Relaxed structures from a DFT study of atomic F adsorbed on bare Nb(110)

They can include metastable forms and reference structures, such as a clean host or a free molecule. Learned potentials proposed many of the starting structures, and made any amorphous part.

A slab (FNb64), relaxed in r2SCAN+rVV10 with the first 32 atoms held:
65
Lattice="11.4108 0 0 -3.8036 10.7582 0 0 0 24" pbc="T T F"
Nb 0.951 1.345 5
Nb 3.804 1.345 5
Nb 6.656 1.345 5
Nb 9.509 1.345 5
Nb 0 4.034 5
Nb 2.853 4.034 5
Nb 5.705 4.034 5
Nb 8.558 4.034 5
Nb -0.951 6.724 5
Nb 1.902 6.724 5
Nb 4.755 6.724 5
Nb 7.607 6.724 5
Nb -1.902 9.413 5
Nb 0.951 9.413 5
Nb 3.804 9.413 5
Nb 6.656 9.413 5
Nb 0 0 7.329
Nb 2.853 0 7.329
Nb 5.705 0 7.329
Nb 8.558 0 7.329
Nb -0.951 2.689 7.329
Nb 1.902 2.689 7.329
Nb 4.755 2.689 7.329
Nb 7.607 2.689 7.329
Nb -1.902 5.379 7.329
Nb 0.951 5.379 7.329
Nb 3.804 5.379 7.329
Nb 6.656 5.379 7.329
Nb -2.853 8.069 7.329
Nb 0 8.069 7.329
Nb 2.853 8.069 7.329
Nb 5.705 8.069 7.329
Nb 9.517 1.331 9.648
Nb 0.015 4.031 9.648
Nb 0.958 1.34 9.651
Nb 3.8 1.35 9.651
Nb 6.654 1.347 9.665
Nb 2.855 4.034 9.651
Nb 5.708 4.035 9.675
Nb 8.576 4.021 9.654
Nb -0.954 6.725 9.664
Nb 1.889 6.74 9.679
Nb 4.75 6.727 9.709
Nb 7.607 6.721 9.675
Nb -1.907 9.415 9.65
Nb 0.931 9.427 9.658
Nb 3.784 9.419 9.68
Nb 6.658 9.411 9.651
Nb 2.818 0.024 11.9
Nb 5.657 0.025 11.908
Nb 8.55 0.003 11.867
Nb -0.922 2.669 11.883
Nb 1.928 2.701 11.885
Nb 4.747 2.699 11.902
Nb 7.647 2.668 11.896
Nb -1.869 5.348 11.896
Nb 6.753 5.31 11.873
Nb 0.946 5.386 11.867
Nb -0.04 8.105 11.908
Nb 2.753 8.138 11.933
Nb 8.547 8.072 11.902
Nb 7.606 10.729 11.885
Nb 3.8 5.376 11.959
Nb 5.707 8.073 11.958
F 4.246 7.084 13.294

A slab (FNb64), relaxed in rev-vdW-DF2 with the first 32 atoms held:
65
Lattice="11.4062 0 0 -3.8021 10.7539 0 0 0 23.9904" pbc="T T F"
Nb 0.951 1.345 4.998
Nb 3.803 1.345 4.998
Nb 6.653 1.345 4.998
Nb 9.505 1.345 4.998
Nb 0 4.032 4.998
Nb 2.852 4.032 4.998
Nb 5.703 4.032 4.998
Nb 8.555 4.032 4.998
Nb -0.951 6.721 4.998
Nb 1.901 6.721 4.998
Nb 4.753 6.721 4.998
Nb 7.604 6.721 4.998
Nb -1.901 9.409 4.998
Nb 0.951 9.409 4.998
Nb 3.803 9.409 4.998
Nb 6.653 9.409 4.998
Nb 0 0 7.326
Nb 2.852 0 7.326
Nb 5.703 0 7.326
Nb 8.555 0 7.326
Nb -0.951 2.688 7.326
Nb 1.901 2.688 7.326
Nb 4.753 2.688 7.326
Nb 7.604 2.688 7.326
Nb -1.901 5.377 7.326
Nb 0.951 5.377 7.326
Nb 3.803 5.377 7.326
Nb 6.653 5.377 7.326
Nb -2.852 8.066 7.326
Nb 0 8.066 7.326
Nb 2.852 8.066 7.326
Nb 5.703 8.066 7.326
Nb 0.957 1.34 9.658
Nb 3.8 1.348 9.658
Nb 6.653 1.346 9.669
Nb 9.512 1.332 9.655
Nb 0.014 4.03 9.655
Nb 2.857 4.031 9.656
Nb 5.705 4.033 9.678
Nb 8.569 4.022 9.661
Nb -0.952 6.721 9.668
Nb 1.89 6.736 9.681
Nb 4.75 6.723 9.713
Nb 7.604 6.719 9.678
Nb -1.905 9.41 9.657
Nb 0.933 9.422 9.663
Nb 3.785 9.414 9.682
Nb 6.657 9.405 9.656
Nb 2.821 0.021 11.905
Nb 5.663 0.021 11.913
Nb 8.548 0 11.878
Nb -0.926 2.671 11.89
Nb 1.927 2.7 11.891
Nb 4.747 2.697 11.908
Nb 7.642 2.666 11.902
Nb -1.868 5.348 11.902
Nb 6.741 5.315 11.882
Nb 0.949 5.383 11.878
Nb -0.034 8.095 11.913
Nb 2.758 8.131 11.932
Nb 8.545 8.067 11.908
Nb 7.602 10.724 11.891
Nb 3.809 5.366 11.963
Nb 5.715 8.062 11.962
F 4.224 7.095 13.323

A slab (FNb64), relaxed in vdW-DF2 with the first 32 atoms held:
65
Lattice="11.7131 0 0 -3.9044 11.0433 0 0 0 24.636" pbc="T T F"
Nb 0.976 1.381 5.133
Nb 3.905 1.381 5.133
Nb 6.832 1.381 5.133
Nb 9.761 1.381 5.133
Nb 0 4.141 5.133
Nb 2.929 4.141 5.133
Nb 5.856 4.141 5.133
Nb 8.785 4.141 5.133
Nb -0.976 6.902 5.133
Nb 1.952 6.902 5.133
Nb 4.881 6.902 5.133
Nb 7.809 6.902 5.133
Nb -1.952 9.662 5.133
Nb 0.976 9.662 5.133
Nb 3.905 9.662 5.133
Nb 6.832 9.662 5.133
Nb 0 0 7.523
Nb 2.929 0 7.523
Nb 5.856 0 7.523
Nb 8.785 0 7.523
Nb -0.976 2.76 7.523
Nb 1.952 2.76 7.523
Nb 4.881 2.76 7.523
Nb 7.809 2.76 7.523
Nb -1.952 5.521 7.523
Nb 0.976 5.521 7.523
Nb 3.905 5.521 7.523
Nb 6.832 5.521 7.523
Nb -2.929 8.283 7.523
Nb 0 8.283 7.523
Nb 2.929 8.283 7.523
Nb 5.856 8.283 7.523
Nb 0.983 1.375 9.914
Nb 3.901 1.386 9.913
Nb 6.832 1.382 9.923
Nb 9.768 1.369 9.91
Nb 0.013 4.139 9.91
Nb 2.935 4.14 9.913
Nb 5.857 4.141 9.93
Nb 8.8 4.13 9.915
Nb -0.977 6.901 9.922
Nb 1.94 6.918 9.938
Nb 7.809 6.901 9.93
Nb -1.958 9.664 9.913
Nb 0.958 9.675 9.917
Nb 3.885 9.669 9.939
Nb 6.836 9.657 9.913
Nb 4.88 6.902 9.967
Nb 2.891 0.026 12.211
Nb 5.814 0.019 12.221
Nb 8.774 0.007 12.182
Nb -0.955 2.746 12.198
Nb 7.851 2.735 12.21
Nb 1.984 2.776 12.199
Nb 4.874 2.778 12.217
Nb -1.915 5.489 12.209
Nb 0.967 5.529 12.182
Nb 6.923 5.458 12.185
Nb -0.033 8.315 12.221
Nb 8.767 8.283 12.217
Nb 2.81 8.365 12.24
Nb 7.806 11.007 12.199
Nb 3.92 5.5 12.269
Nb 5.882 8.275 12.269
F 4.312 7.304 13.639

A slab (FNb64), relaxed in RPBE with the first 32 atoms held:
65
Lattice="11.5317 0 0 -3.8439 10.8722 0 0 0 24.2544" pbc="T T F"
Nb 0.961 1.359 5.053
Nb 3.844 1.359 5.053
Nb 6.727 1.359 5.053
Nb 9.61 1.359 5.053
Nb 0 4.077 5.053
Nb 2.883 4.077 5.053
Nb 5.766 4.077 5.053
Nb 8.649 4.077 5.053
Nb -0.961 6.795 5.053
Nb 1.922 6.795 5.053
Nb 4.805 6.795 5.053
Nb 7.688 6.795 5.053
Nb -1.922 9.513 5.053
Nb 0.961 9.513 5.053
Nb 3.844 9.513 5.053
Nb 6.727 9.513 5.053
Nb 0 0 7.407
Nb 2.883 0 7.407
Nb 5.766 0 7.407
Nb 8.649 0 7.407
Nb -0.961 2.717 7.407
Nb 1.922 2.717 7.407
Nb 4.805 2.717 7.407
Nb 7.688 2.717 7.407
Nb -1.922 5.436 7.407
Nb 0.961 5.436 7.407
Nb 3.844 5.436 7.407
Nb 6.727 5.436 7.407
Nb -2.883 8.155 7.407
Nb 0 8.155 7.407
Nb 2.883 8.155 7.407
Nb 5.766 8.155 7.407
Nb 9.617 1.347 9.755
Nb 0.968 1.354 9.76
Nb 3.842 1.363 9.759
Nb 6.726 1.361 9.771
Nb 0.014 4.074 9.755
Nb 2.887 4.077 9.758
Nb 5.768 4.078 9.779
Nb 8.664 4.065 9.761
Nb -0.963 6.795 9.77
Nb 1.911 6.809 9.783
Nb 4.803 6.796 9.817
Nb 7.688 6.793 9.778
Nb -1.927 9.514 9.758
Nb 0.945 9.524 9.764
Nb 3.827 9.518 9.783
Nb 6.729 9.51 9.758
Nb 2.852 0.022 12.017
Nb 5.725 0.015 12.024
Nb 8.641 0.004 11.987
Nb -0.937 2.701 12.002
Nb 1.953 2.731 12.003
Nb 4.796 2.734 12.018
Nb 7.728 2.695 12.015
Nb -1.888 5.405 12.015
Nb 0.955 5.442 11.987
Nb 6.822 5.368 11.99
Nb -0.029 8.186 12.024
Nb 2.787 8.222 12.047
Nb 8.631 8.156 12.018
Nb 7.686 10.838 12.003
Nb 3.848 5.425 12.08
Nb 5.777 8.154 12.08
F 4.273 7.171 13.472

A slab (Nb64), relaxed in rev-vdW-DF2 with the first 32 atoms held:
64
Lattice="11.4062 0 0 -3.8021 10.7539 0 0 0 23.9904" pbc="T T F"
Nb 0.951 1.345 4.998
Nb 3.803 1.345 4.998
Nb 6.653 1.345 4.998
Nb 9.505 1.345 4.998
Nb 0 4.032 4.998
Nb 2.852 4.032 4.998
Nb 5.703 4.032 4.998
Nb 8.555 4.032 4.998
Nb -0.951 6.721 4.998
Nb 1.901 6.721 4.998
Nb 4.753 6.721 4.998
Nb 7.604 6.721 4.998
Nb -1.901 9.409 4.998
Nb 0.951 9.409 4.998
Nb 3.803 9.409 4.998
Nb 6.653 9.409 4.998
Nb 0 0 7.326
Nb 2.852 0 7.326
Nb 5.703 0 7.326
Nb 8.555 0 7.326
Nb -0.951 2.688 7.326
Nb 1.901 2.688 7.326
Nb 4.753 2.688 7.326
Nb 7.604 2.688 7.326
Nb -1.901 5.377 7.326
Nb 0.951 5.377 7.326
Nb 3.803 5.377 7.326
Nb 6.653 5.377 7.326
Nb -2.852 8.066 7.326
Nb 0 8.066 7.326
Nb 2.852 8.066 7.326
Nb 5.703 8.066 7.326
Nb 0.95 1.345 9.667
Nb 3.802 1.345 9.667
Nb 6.655 1.345 9.666
Nb 9.505 1.345 9.667
Nb 0 4.034 9.666
Nb 2.852 4.032 9.667
Nb 5.703 4.034 9.666
Nb 8.555 4.034 9.666
Nb -0.95 6.722 9.667
Nb 1.901 6.722 9.666
Nb 4.752 6.722 9.666
Nb 7.604 6.722 9.666
Nb -1.901 9.41 9.666
Nb 0.951 9.41 9.666
Nb 3.802 9.41 9.667
Nb 6.654 9.41 9.667
Nb 0 0.001 11.901
Nb 2.85 0.001 11.901
Nb 5.703 0.001 11.9
Nb 8.557 -0.001 11.901
Nb -0.952 2.69 11.901
Nb 1.902 2.689 11.901
Nb 4.753 2.69 11.901
Nb 7.604 2.688 11.901
Nb -1.901 5.378 11.902
Nb 0.951 5.377 11.901
Nb 3.802 5.378 11.901
Nb 6.655 5.378 11.9
Nb -2.85 8.065 11.902
Nb 0 8.066 11.901
Nb 2.852 8.065 11.902
Nb 5.702 8.067 11.901

A slab (Nb64), relaxed in vdW-DF2 with the first 32 atoms held:
64
Lattice="11.7131 0 0 -3.9044 11.0433 0 0 0 24.636" pbc="T T F"
Nb 0.976 1.381 5.133
Nb 3.905 1.381 5.133
Nb 6.832 1.381 5.133
Nb 9.761 1.381 5.133
Nb 0 4.141 5.133
Nb 2.929 4.141 5.133
Nb 5.856 4.141 5.133
Nb 8.785 4.141 5.133
Nb -0.976 6.902 5.133
Nb 1.952 6.902 5.133
Nb 4.881 6.902 5.133
Nb 7.809 6.902 5.133
Nb -1.952 9.662 5.133
Nb 0.976 9.662 5.133
Nb 3.905 9.662 5.133
Nb 6.832 9.662 5.133
Nb 0 0 7.523
Nb 2.929 0 7.523
Nb 5.856 0 7.523
Nb 8.785 0 7.523
Nb -0.976 2.76 7.523
Nb 1.952 2.76 7.523
Nb 4.881 2.76 7.523
Nb 7.809 2.76 7.523
Nb -1.952 5.521 7.523
Nb 0.976 5.521 7.523
Nb 3.905 5.521 7.523
Nb 6.832 5.521 7.523
Nb -2.929 8.283 7.523
Nb 0 8.283 7.523
Nb 2.929 8.283 7.523
Nb 5.856 8.283 7.523
Nb 0.976 1.381 9.923
Nb 3.904 1.381 9.923
Nb 6.834 1.381 9.923
Nb 9.761 1.381 9.923
Nb 0 4.142 9.922
Nb 2.929 4.141 9.923
Nb 5.857 4.142 9.922
Nb 8.785 4.142 9.923
Nb -0.975 6.903 9.923
Nb 1.952 6.903 9.923
Nb 4.88 6.903 9.922
Nb 7.809 6.903 9.922
Nb -1.952 9.664 9.923
Nb 0.977 9.664 9.922
Nb 3.905 9.664 9.923
Nb 6.833 9.663 9.923
Nb 0 0.001 12.211
Nb 2.927 0.001 12.21
Nb 5.857 0.001 12.21
Nb 8.787 -0.001 12.211
Nb -0.977 2.763 12.211
Nb 1.953 2.762 12.211
Nb 4.881 2.762 12.211
Nb 7.808 2.761 12.211
Nb -1.952 5.523 12.212
Nb 0.976 5.522 12.211
Nb 3.904 5.522 12.211
Nb 6.834 5.522 12.21
Nb -2.927 8.282 12.212
Nb 0 8.283 12.211
Nb 2.929 8.282 12.212
Nb 5.856 8.284 12.211

A slab (Nb64), relaxed in RPBE with the first 32 atoms held:
64
Lattice="11.5317 0 0 -3.8439 10.8722 0 0 0 24.2544" pbc="T T F"
Nb 0.961 1.359 5.053
Nb 3.844 1.359 5.053
Nb 6.727 1.359 5.053
Nb 9.61 1.359 5.053
Nb 0 4.077 5.053
Nb 2.883 4.077 5.053
Nb 5.766 4.077 5.053
Nb 8.649 4.077 5.053
Nb -0.961 6.795 5.053
Nb 1.922 6.795 5.053
Nb 4.805 6.795 5.053
Nb 7.688 6.795 5.053
Nb -1.922 9.513 5.053
Nb 0.961 9.513 5.053
Nb 3.844 9.513 5.053
Nb 6.727 9.513 5.053
Nb 0 0 7.407
Nb 2.883 0 7.407
Nb 5.766 0 7.407
Nb 8.649 0 7.407
Nb -0.961 2.717 7.407
Nb 1.922 2.717 7.407
Nb 4.805 2.717 7.407
Nb 7.688 2.717 7.407
Nb -1.922 5.436 7.407
Nb 0.961 5.436 7.407
Nb 3.844 5.436 7.407
Nb 6.727 5.436 7.407
Nb -2.883 8.155 7.407
Nb 0 8.155 7.407
Nb 2.883 8.155 7.407
Nb 5.766 8.155 7.407
Nb 0.961 1.36 9.769
Nb 3.844 1.36 9.769
Nb 6.728 1.36 9.769
Nb 9.61 1.36 9.769
Nb 0 4.078 9.768
Nb 2.884 4.077 9.769
Nb 5.766 4.078 9.768
Nb 8.649 4.078 9.769
Nb -0.96 6.796 9.769
Nb 1.922 6.796 9.769
Nb 4.805 6.796 9.768
Nb 7.688 6.796 9.768
Nb -1.922 9.514 9.769
Nb 0.962 9.514 9.768
Nb 3.844 9.514 9.769
Nb 6.727 9.513 9.769
Nb 0 0.001 12.015
Nb 2.882 0.001 12.014
Nb 5.766 0.001 12.014
Nb 8.651 -0.001 12.015
Nb -0.962 2.72 12.015
Nb 1.923 2.719 12.015
Nb 4.805 2.719 12.015
Nb 7.687 2.718 12.015
Nb -1.922 5.437 12.016
Nb 0.961 5.436 12.014
Nb 3.844 5.437 12.015
Nb 6.728 5.437 12.014
Nb -2.882 8.154 12.015
Nb 0 8.155 12.015
Nb 2.884 8.154 12.015
Nb 5.765 8.156 12.015
